Relaxed structures: amorphous Zr52Cu25Ti16Ta7

A learned potential made each cell by melting and quenching, and DFT then relaxed it at 0 K.

A cell of the glass, with its volume free (25 Cu, 7 Ta, 16 Ti and 52 Zr atoms), relaxed in r2SCAN:
100
Lattice="12.389 0 0 0 12.389 0 0 0 12.389" pbc="T T T"
Ti 12.37 2.044 0.091
Ti 11.299 11.842 0.096
Ta 5.695 4.852 0.203
Zr 5.618 9.984 0.521
Zr 1.763 0.09 0.668
Ti 8.408 4.97 0.817
Ta 9.515 2.293 0.997
Zr 3.533 2.876 1.36
Ta 11.565 9.308 1.365
Ti 1.735 9.755 1.422
Zr 8.489 9.821 1.482
Zr 6.658 2.598 1.558
Cu 3.514 5.741 1.55
Cu 0.923 3.71 1.733
Zr 0.812 6.362 1.811
Zr 9.987 7.063 1.768
Zr 6.59 7.083 1.923
Ti 3.812 8.214 2.114
Ti 6.769 12.192 2.158
Ti 9.65 12.221 2.312
Cu 10.908 4.553 2.396
Zr 3.864 11.763 2.412
Zr 11.482 1.931 2.911
Zr 0.23 11.404 3.324
Cu 2.545 4.411 3.417
Zr 8.467 4.519 3.511
Zr 5.254 4.724 3.532
Zr 6.046 9.597 3.506
Zr 2.024 1.582 3.56
Cu 8.368 1.609 3.696
Zr 0.228 8.28 3.916
Cu 2.55 9.573 3.871
Cu 8.168 7.577 4.053
Zr 9.902 9.575 4.13
Zr 5.271 1.704 4.287
Cu 8.03 11.405 4.251
Cu 10.347 6.305 4.551
Zr 3.05 6.793 4.567
Zr 0.096 4.609 4.668
Cu 5.784 7.159 4.692
Cu 10.238 0.122 4.915
Cu 5.63 11.651 5.233
Ti 0.02 1.48 5.438
Cu 7.153 3.179 5.409
Cu 4.379 9.295 5.432
Zr 2.921 11.71 5.448
Zr 9.975 3.071 5.617
Zr 2.788 3.134 5.877
Ta 7.832 0.65 6.167
Cu 12.205 7.099 6.157
Zr 7.761 6.008 6.252
Cu 9.798 8.006 6.341
Zr 7.084 9.559 6.253
Zr 12.114 10.759 6.387
Zr 1.936 8.795 6.585
Zr 5.176 4.331 6.83
Ti 9.534 10.703 6.871
Ti 10.586 5.438 7.157
Zr 1.936 5.712 7.199
Zr 4.844 7.386 7.275
Ti 1.73 0.816 7.523
Ti 0.256 3.237 7.462
Zr 5.041 1.201 7.565
Zr 10.627 0.959 7.716
Zr 4.493 10.606 7.91
Zr 7.992 3.043 8.066
Zr 11.587 8.34 8.548
Zr 8.206 8.42 8.637
Ti 2.799 3.122 8.714
Ta 1.623 10.585 8.716
Zr 7.919 11.711 8.767
Cu 10.503 3.637 9.011
Zr 6.611 5.763 9.164
Ti 0.026 5.632 9.257
Cu 3.853 5.635 9.283
Ti 10.967 11.055 9.31
Zr 2.298 7.894 9.532
Cu 3.491 0.429 9.665
Ta 5.474 8.796 9.764
Zr 9.637 6.069 9.874
Cu 6.72 1.358 9.963
Cu 0.37 3.073 10.056
Zr 0.709 0.418 10.178
Cu 5.649 11.495 10.223
Zr 4.836 3.362 10.347
Zr 10.191 1.479 10.582
Cu 7.481 9.992 10.945
Zr 7.889 3.471 11.104
Ti 0.432 9.807 11.077
Zr 3.294 10.31 11.207
Cu 2.525 2.156 11.258
Zr 9.951 9.329 11.281
Zr 1.985 4.919 11.437
Ta 11.984 7.118 11.549
Zr 4.367 7.084 11.635
Zr 7.52 7.282 11.615
Zr 11.24 4.469 12.041
Zr 8.091 12.362 12.029
Zr 4.957 0.753 12.11
Cu 1.987 7.844 12.316

A cell of the glass, with its volume free (25 Cu, 7 Ta, 16 Ti and 52 Zr atoms), relaxed in r2SCAN:
100
Lattice="12.4015 0 0 0 12.4015 0 0 0 12.4015" pbc="T T T"
Zr 4.195 4.808 0.033
Zr 11.439 0.861 0.255
Zr 1.519 2.902 0.424
Zr 2.749 9.34 0.352
Ti 8.557 12.047 0.379
Zr 7.339 2.739 0.72
Cu 1.814 0.336 0.898
Ti 4.34 1.979 0.977
Ti 9.606 6.849 0.967
Zr 10.385 3.681 1.084
Zr 0.041 8.293 1.228
Ti 6.227 0.199 1.545
Ti 1.329 5.643 1.459
Ti 6.674 6.912 1.819
Cu 5.782 4.449 1.921
Zr 5.34 9.545 1.933
Ti 3.785 7.021 2.18
Zr 8.395 9.492 2.239
Ti 10.554 11.225 2.236
Ti 0.773 10.972 2.388
Zr 9.016 1.335 2.848
Ta 11.078 6.018 2.948
Zr 3.78 12.023 2.901
Ti 12.108 1.073 3.018
Cu 2.135 1.744 3.075
Zr 3.266 4.248 3.053
Zr 8.316 4.629 3.051
Ti 0.208 3.787 3.169
Zr 2.266 9.09 3.468
Zr 5.946 2.176 3.574
Cu 5.75 5.64 3.938
Ta 1.194 6.439 4.011
Cu 8.868 7.306 3.957
Zr 11.34 8.848 3.995
Zr 6.996 11.52 4.068
Zr 6.398 8.452 4.51
Zr 10.356 2.974 5.045
Cu 9.008 9.92 5.012
Zr 10.66 12.09 5.008
Cu 0.542 1.833 5.246
Cu 9.009 5.416 5.431
Zr 3.665 6.917 5.366
Zr 1.406 11.414 5.4
Zr 3.308 1.581 5.473
Cu 4.731 4.021 5.454
Zr 4.297 10.533 5.546
Cu 8.249 0.655 5.848
Zr 1.779 4.256 5.787
Zr 11.488 5.982 5.88
Cu 0.956 8.52 5.916
Cu 5.678 0.487 5.98
Zr 7.325 3.08 6.199
Zr 6.65 6 6.447
Cu 11.194 9.797 6.455
Zr 9.101 7.991 6.895
Zr 6.877 10.191 7.008
Cu 12.013 3.471 7.216
Cu 4.894 2.374 7.474
Zr 12.331 0.769 7.599
Zr 1.737 6.548 7.736
Ti 2.808 9.217 7.677
Ti 4.128 4.795 7.799
Zr 4.98 7.872 7.79
Zr 9.502 11.482 7.785
Cu 11.715 7.843 7.887
Zr 9.576 2.285 8.019
Ta 2.14 2.614 8.094
Ta 8.979 5.184 8.073
Zr 3.531 12.253 8.139
Zr 6.784 0.651 8.416
Zr 0.534 10.429 8.366
Ti 11.748 5.328 8.832
Ta 7.085 6.95 9.249
Cu 8.247 9.301 9.207
Zr 6.876 3.656 9.292
Cu 10.67 9.548 9.277
Zr 5.412 10.115 9.774
Cu 3.306 7.639 9.897
Cu 4.98 5.586 10.015
Zr 4.114 2.489 10.146
Cu 2.637 10.199 10.123
Ta 11.11 12.17 10.098
Zr 11.948 2.725 10.172
Zr 2.065 4.79 10.161
Zr 9.874 7.148 10.202
Cu 8.096 11.396 10.288
Zr 1.526 0.68 10.367
Zr 0.598 8.027 10.413
Cu 9.71 4.306 10.474
Zr 8.95 1.691 10.752
Ta 6.213 0.873 11.252
Zr 11.942 5.416 11.819
Zr 7.552 5.457 11.758
Ti 5.123 7.711 11.815
Ti 0.554 10.763 11.813
Zr 7.738 8.401 11.887
Zr 10.269 9.932 11.944
Zr 3.897 11.878 11.944
Cu 2.421 6.839 12.059
Cu 6.424 10.685 12.189

A cell of the glass, with its volume free (25 Cu, 7 Ta, 16 Ti and 52 Zr atoms), relaxed in r2SCAN:
100
Lattice="12.4016 0 0 0 12.4016 0 0 0 12.4016" pbc="T T T"
Cu 10.728 0.215 0.157
Cu 1.229 5.358 0.194
Cu 4.3 9.629 0.192
Zr 9.263 9.628 0.207
Cu 3.846 1.565 0.328
Cu 1.107 0.869 0.543
Ti 3.058 7.422 0.488
Zr 4.409 4.915 0.802
Zr 9.167 3.061 0.922
Zr 12.232 7.883 0.884
Zr 6.266 7.85 0.988
Ta 5.836 11.977 0.95
Zr 9.24 6.585 1.122
Zr 6.363 2.375 1.152
Zr 2.903 11.578 1.354
Zr 1.943 3.21 1.504
Cu 7.617 10.419 1.999
Ti 11.499 1.52 2.132
Ti 0.161 11.079 2.083
Cu 2.547 9.055 2.399
Ti 7.032 5.261 2.524
Zr 11.523 4.499 2.558
Zr 8.968 0.208 2.706
Zr 1.869 6.115 2.925
Zr 5.079 10.165 2.989
Zr 4.115 1.145 3.18
Zr 4.696 7.083 3.248
Cu 10.979 7.205 3.165
Zr 10.265 9.763 3.217
Ti 1.256 1.009 3.409
Zr 7.824 8.001 3.491
Cu 6.503 0.33 3.572
Zr 4.232 4.069 3.588
Cu 0.513 8.772 3.567
Zr 7.983 2.988 3.872
Ti 11.463 12.016 4.303
Ti 2.303 11.325 4.387
Cu 7.61 10.639 4.487
Ti 10.534 2.088 4.632
Zr 1.238 3.579 4.691
Zr 9.36 5.614 4.732
Cu 5.809 8.896 5.246
Zr 0.094 6.518 5.261
Cu 10.36 8.209 5.384
Zr 2.97 8.603 5.393
Ti 7.992 0.781 5.666
Zr 6.35 5.835 5.697
Zr 5.036 11.654 5.743
Zr 5.5 2.576 5.779
Zr 3.228 5.682 5.798
Ta 3.042 1.248 5.926
Zr 0.153 9.807 5.982
Zr 0.419 0.939 6.346
Ti 8.125 8.281 6.362
Ta 11.102 3.836 6.459
Zr 9.679 11.1 6.467
Cu 7.039 10.569 6.918
Zr 8.234 3.464 7.114
Cu 0.881 4.974 7.298
Zr 2.606 10.907 7.626
Ti 10.114 1.333 7.696
Zr 10.593 6.128 7.677
Zr 5.406 8.228 7.758
Zr 1.293 7.698 7.939
Ta 10.564 8.898 8.036
Zr 2.847 3.457 8.115
Ta 12.034 11.579 8.19
Zr 4.741 1.16 8.395
Cu 3.607 6.331 8.376
Zr 7.587 0.292 8.582
Zr 5.814 4.38 8.641
Zr 7.858 6.434 8.619
Cu 1.966 0.896 8.687
Cu 5.243 10.873 8.717
Zr 12.246 2.586 8.933
Ta 8.063 9.299 8.985
Zr 9.715 4.276 9.946
Zr 0.338 5.246 9.918
Zr 3.404 8.838 10.033
Zr 0.475 9.65 9.97
Zr 10.001 11.193 9.973
Cu 9.951 1.495 10.455
Zr 10.512 7.47 10.542
Ti 7.512 2.455 10.564
Zr 5.429 6.989 10.61
Ti 0.281 0.169 10.719
Ti 3.045 5.394 10.659
Zr 3.306 11.991 10.737
Ti 4.702 3.118 10.768
Ta 2.061 2.602 10.869
Cu 5.823 0.625 10.975
Cu 1.245 7.396 11.045
Zr 6.387 10.226 11.042
Cu 7.926 7.731 11.185
Zr 7.135 4.969 11.747
Zr 11.773 2.887 11.943
Ti 8.252 0.14 12.133
Cu 11.716 10.393 12.227
Cu 11.12 5.401 12.259
Cu 1.774 9.662 12.33

A cell of the glass, with its volume free (25 Cu, 7 Ta, 16 Ti and 52 Zr atoms), relaxed in r2SCAN:
100
Lattice="12.3905 0 0 0 12.3905 0 0 0 12.3905" pbc="T T T"
Ti 4.726 7.416 0.099
Zr 0.77 9.565 0.075
Cu 2.155 12.388 0.223
Zr 2.693 2.718 0.288
Cu 7.841 1.366 0.539
Cu 10.153 2.312 0.465
Zr 9.835 10.402 0.696
Zr 5.127 0.692 0.751
Zr 6.772 9.223 0.8
Ta 10.448 4.989 0.921
Zr 3.788 10.275 0.899
Cu 6.154 3.253 1.14
Ti 0.748 4.899 1.261
Zr 7.139 6.095 1.427
Zr 2.264 7.187 1.356
Cu 9.469 7.845 1.373
Zr 0.046 2.183 1.745
Zr 4.217 5.098 1.836
Cu 7.305 11.589 1.764
Ti 11.88 7.371 1.887
Zr 12.318 11.357 2.375
Zr 9.649 0.41 2.504
Zr 8.606 3.358 2.57
Cu 4.201 2.547 2.654
Ti 4.959 8.117 2.936
Zr 2.632 0.237 2.983
Zr 6.385 1.301 3.326
Zr 8.034 9.185 3.354
Zr 2.124 9.481 3.439
Ta 5.133 10.95 3.463
Zr 1.927 3.5 3.572
Zr 9.372 6.272 3.581
Zr 11.303 4.218 3.768
Zr 6.123 4.265 4.024
Zr 11.116 9.126 4.143
Zr 1.351 6.482 4.176
Cu 6.78 6.858 4.214
Cu 7.72 11.568 4.273
Ti 11.837 1.407 4.378
Cu 3.994 6.131 4.413
Cu 10.238 11.57 4.839
Cu 4.059 1.303 4.944
Zr 8.721 1.6 5.179
Ta 0.457 11.358 5.219
Cu 3.537 8.351 5.439
Zr 5.933 9.359 5.741
Ti 3.193 11.138 5.799
Zr 3.63 3.721 5.938
Ti 5.863 12.226 5.956
Cu 6.129 2.427 6.093
Zr 8.175 4.496 6.143
Zr 11.597 6.945 6.194
Zr 8.706 7.777 6.161
Zr 0.54 4.31 6.305
Zr 1.388 1.48 6.424
Cu 10.616 2.993 6.392
Ti 1.216 9.055 6.363
Ti 8.467 10.817 6.548
Zr 5.72 6.471 6.585
Ta 11.038 9.79 7.115
Zr 2.556 6.43 7.251
Zr 10.873 0.457 7.426
Cu 10.311 5.159 7.666
Ti 1.12 11.301 7.899
Zr 3.877 1.008 7.973
Zr 7.688 0.98 7.976
Zr 5.469 3.975 8.332
Zr 3.653 9.525 8.278
Cu 11.771 3 8.592
Ti 2.353 3.692 8.578
Zr 7.219 8.838 8.563
Ta 5.872 11.37 8.634
Ti 9.016 3.204 8.668
Ta 0.221 5.584 8.944
Zr 7.674 5.828 8.92
Zr 10.187 7.697 9.004
Cu 8.859 11.073 9.012
Ti 4.777 6.888 9.294
Zr 0.798 8.332 9.254
Zr 1.102 1.151 9.76
Zr 11.203 10.691 9.94
Cu 10.273 4.92 10.203
Cu 3.715 2.574 10.323
Zr 9.813 1.256 10.436
Zr 6.262 1.855 10.441
Cu 1.845 10.875 10.404
Ti 4.029 12.155 10.649
Ta 5.277 9.588 10.703
Zr 2.469 5.696 10.847
Cu 8.566 9.212 10.904
Cu 6.78 7.333 11.039
Cu 2.866 8.544 11.029
Zr 12.348 3.534 11.241
Zr 5.371 4.819 11.31
Zr 7.303 11.616 11.251
Ti 12.231 6.551 11.608
Ti 9.111 6.694 11.589
Cu 10.864 8.549 11.566
Zr 8.218 3.827 11.675
Zr 11.952 0.067 12.181

A cell of the glass, with its volume free (25 Cu, 7 Ta, 16 Ti and 52 Zr atoms), relaxed in r2SCAN:
100
Lattice="12.3852 0 0 0 12.3852 0 0 0 12.3852" pbc="T T T"
Zr 6.319 6.441 0.057
Zr 2.82 2.309 0.505
Ti 10.34 9.183 0.511
Zr 7.407 11.346 0.474
Cu 2.405 9.966 0.611
Cu 7.885 8.676 0.739
Cu 1.281 0.017 0.806
Zr 10.505 12.303 0.782
Cu 6.217 3.637 0.99
Zr 4.313 11.753 1.261
Zr 0.812 7.83 1.374
Zr 8.25 1.899 1.567
Ti 8.556 4.796 1.763
Zr 12.336 2.366 1.945
Cu 1.461 4.767 1.948
Zr 11.342 5.641 1.866
Zr 4.145 4.582 2.065
Cu 4.484 7.439 2.054
Ti 4.921 1.709 2.509
Zr 6.075 9.501 2.528
Zr 12.277 10.63 2.543
Cu 6.364 5.979 2.793
Cu 10.814 8.253 2.84
Ti 8.411 7.445 2.94
Ta 9.14 10.292 2.893
Zr 2.364 0.282 3.235
Zr 2.809 9.277 3.198
Cu 9.946 0.578 3.328
Ti 2.692 6.345 3.565
Zr 7.081 12.327 3.585
Zr 6.822 3.555 3.777
Zr 9.991 3.358 3.982
Zr 2.328 3.202 4.137
Cu 0.107 4.645 4.197
Cu 10.325 6.087 4.174
Zr 0.276 7.51 4.471
Zr 12.239 0.931 4.64
Zr 5.418 7.365 4.774
Zr 4.588 11.117 4.784
Cu 4.342 4.762 4.968
Ta 7.41 9.479 5.001
Cu 11.48 10.104 4.959
Ti 8.137 5.731 5.276
Zr 5.03 1.7 5.444
Ti 9.271 11.538 5.403
Ti 9.779 8.287 5.471
Ti 8.084 1.875 5.732
Cu 2.92 8.243 5.672
Cu 2.422 1.079 5.81
Zr 1.737 10.746 5.944
Cu 0.622 3.107 6.28
Zr 1.824 5.908 6.432
Cu 10.579 2.03 6.483
Ti 6.276 4.259 6.572
Zr 11.282 5.132 6.676
Ta 6.645 11.76 6.714
Zr 11.432 11.667 7.115
Ti 4.483 6.386 7.324
Zr 12.303 8.51 7.316
Zr 3.489 3.376 7.41
Zr 4.948 9.418 7.398
Zr 7.174 7.287 7.514
Zr 8.668 4.088 7.809
Zr 8.804 9.928 7.763
Cu 9.808 7.009 7.895
Zr 3.905 12.36 7.991
Zr 8.741 0.505 8.147
Cu 2.575 8.185 8.11
Zr 1.114 1.217 8.183
Zr 6.146 2.078 8.659
Cu 0.638 3.871 8.763
Ta 1.324 10.711 8.863
Ti 10.734 2.466 9.016
Cu 0.186 6.459 8.977
Ti 5.876 5.017 9.188
Zr 2.661 5.504 9.435
Cu 3.735 9.979 9.685
Ti 10.645 5.196 9.814
Cu 8.299 6.175 9.808
Zr 6.306 11.337 9.82
Ta 4.79 7.45 9.897
Zr 10.669 8.591 9.868
Zr 11.119 12.014 9.858
Ta 3.117 2.357 10.021
Zr 7.583 8.527 10.501
Zr 1.685 8.273 10.586
Cu 9.08 10.744 10.775
Ta 2.676 12.19 10.811
Zr 8.579 1.178 10.953
Zr 0.325 1.677 11.183
Zr 7.802 3.989 11.182
Ti 4.521 4.274 11.385
Cu 11.847 6.864 11.555
Zr 5.557 1.416 11.695
Zr 0.885 4.603 11.708
Zr 0.217 10.481 11.719
Zr 4.922 9.366 12.015
Zr 10.436 3.44 12.24
Ti 9.356 6.456 12.257
Zr 3.207 6.602 12.31

A cell of the glass, with its volume free (25 Cu, 7 Ta, 16 Ti and 52 Zr atoms), relaxed in r2SCAN:
100
Lattice="12.4127 0 0 0 12.4127 0 0 0 12.4127" pbc="T T T"
Zr 10.516 10.633 0.364
Zr 7.35 0.174 0.616
Zr 2.741 2.095 0.575
Ti 10.861 3.069 0.592
Cu 5.778 10.376 0.648
Zr 5.285 7.236 0.915
Zr 3.046 9.456 0.871
Cu 2.5 6.534 1.018
Zr 8.213 2.982 1.443
Zr 10.393 7.857 1.799
Zr 0.808 11.852 1.889
Zr 10.206 0.638 2.016
Zr 0.123 5.443 2.146
Cu 9.694 5.123 2.178
Ta 0.446 2.525 2.345
Ti 4.003 11.747 2.252
Ti 5.983 4.692 2.369
Ti 7.749 6.857 2.417
Zr 8.369 10.295 2.413
Zr 0.677 8.647 2.573
Zr 5.266 1.964 2.743
Zr 3.124 4.337 2.702
Ti 5.894 9.251 3.087
Cu 6.384 11.902 3.147
Zr 3.401 7.608 3.293
Ta 2.481 1.237 3.513
Ti 10.531 3.009 3.669
Zr 10.938 10.518 3.651
Ti 8.008 1.497 3.93
Ta 5.986 6.612 4.403
Zr 2.179 10.659 4.37
Zr 8.227 4.485 4.543
Cu 1.22 6.366 4.484
Zr 10.909 5.919 4.601
Zr 12.248 0.75 4.796
Zr 8.537 8.189 4.754
Cu 11.76 8.439 4.922
Zr 0.876 3.659 4.976
Cu 9.599 12.384 5.101
Cu 3.554 2.749 5.229
Zr 4.7 0.175 5.321
Ti 5.776 3.693 5.269
Zr 7.276 10.843 5.517
Zr 4.754 8.966 5.721
Zr 3.594 5.588 5.845
Ti 9.828 2.26 6.206
Zr 1.695 8.373 6.247
Cu 9.873 10.033 6.159
Ti 7.09 1.506 6.587
Cu 8.712 6.234 6.575
Zr 12.405 10.784 6.828
Zr 2.045 0.861 6.947
Cu 2.455 3.534 7.221
Zr 6.196 6.226 7.25
Cu 7.796 3.911 7.265
Ti 10.558 4.624 7.302
Cu 0.013 2.97 7.374
Zr 0.972 5.777 7.373
Zr 10.855 7.631 7.391
Ti 3.159 10.611 7.376
Ti 4.798 2.495 7.647
Zr 8.997 12.092 7.861
Ti 6.003 11.724 7.978
Zr 8.033 8.87 8.07
Cu 5.56 9.251 8.189
Zr 3.5 7.599 8.554
Cu 10.458 10.017 8.578
Zr 11.638 0.861 8.669
Cu 9.16 2.502 8.716
Cu 3.806 4.889 8.789
Cu 4.024 0.445 8.895
Zr 0.721 8.715 9.198
Zr 8.815 5.803 9.371
Zr 6.338 4.236 9.578
Zr 1.668 3 9.662
Ta 11.754 5.95 9.67
Zr 1.763 11.682 9.701
Zr 7.039 1.322 9.818
Cu 1.888 5.952 10.085
Cu 4.316 2.613 10.212
Ti 11.046 3.336 10.192
Zr 6.1 7.289 10.177
Cu 11.401 11.196 10.293
Zr 7.94 10.882 10.522
Zr 10.254 8.277 10.594
Zr 4.646 10.019 10.56
Cu 8.587 3.316 11.115
Ta 9.684 0.823 11.239
Cu 3.266 7.668 11.256
Zr 4.661 0.327 11.548
Zr 0.013 1.102 11.651
Zr 3.754 4.897 11.723
Cu 0.608 10.143 11.874
Ta 0.701 4.311 12.031
Ta 10.569 5.661 12.09
Zr 0.483 7.456 12.062
Cu 2.398 11.816 12.226
Zr 7.576 5.544 12.29
Ti 5.843 2.951 12.398
Zr 7.838 8.589 12.357
